Relaxed surfaces of Zr4BN2 (C2/m)

Miller indices refer to the conventional cell with roughly a = 11.0 Å, b = 3.3 Å, c = 5.8 Å, beta = 100.0°. A slab's termination, or an adsorbate's site, needn't be the most stable one. Unless it was free, the lattice is the bulk crystal's, which may come from another functional.

A (001) slab with F added as an adsorbate (B6FN12Zr24), relaxed in r2SCAN with the first 21 atoms held:
43
Lattice="-5.0033 5.5582 0 -5.0033 -5.5582 0 0 0 24.7505" pbc="T T F"
Zr -8.339 -0.619 6.377
Zr -5.003 -0.619 6.377
Zr -1.668 -0.619 6.377
N -6.671 -1.889 6.964
N -3.336 -1.889 6.964
N -5.003 3.669 6.964
Zr -5.003 -3.473 7.665
Zr -6.671 2.086 7.665
Zr -3.336 2.086 7.665
B -8.339 0.528 8.295
B -5.003 0.528 8.295
B -1.668 0.528 8.295
Zr -6.671 -0.996 9.061
Zr -3.336 -0.996 9.061
Zr -5.003 4.562 9.061
N -5.003 -2.553 9.71
N -6.671 3.005 9.71
N -3.336 3.005 9.71
Zr -8.339 1.657 10.394
Zr -5.003 1.657 10.394
Zr -1.668 1.657 10.394
Zr -8.338 -1.664 11.855
Zr -5.003 -1.657 11.854
Zr -1.669 -1.664 11.855
N -6.67 -3.011 12.543
N -3.337 -3.011 12.543
N -5.003 2.544 12.541
Zr -5.003 -4.569 13.177
Zr -6.668 0.999 13.193
Zr -3.338 0.999 13.193
B -8.34 -0.534 13.962
B -5.003 -0.534 13.959
B -1.667 -0.534 13.962
Zr -6.666 -2.097 14.585
Zr -3.34 -2.097 14.585
Zr -5.003 3.47 14.575
N -5.003 -3.673 15.255
N -6.653 1.9 15.314
N -3.354 1.9 15.314
Zr -8.36 0.591 15.869
Zr -5.003 0.63 15.878
Zr -1.646 0.591 15.869
F -5.003 4.997 16.809
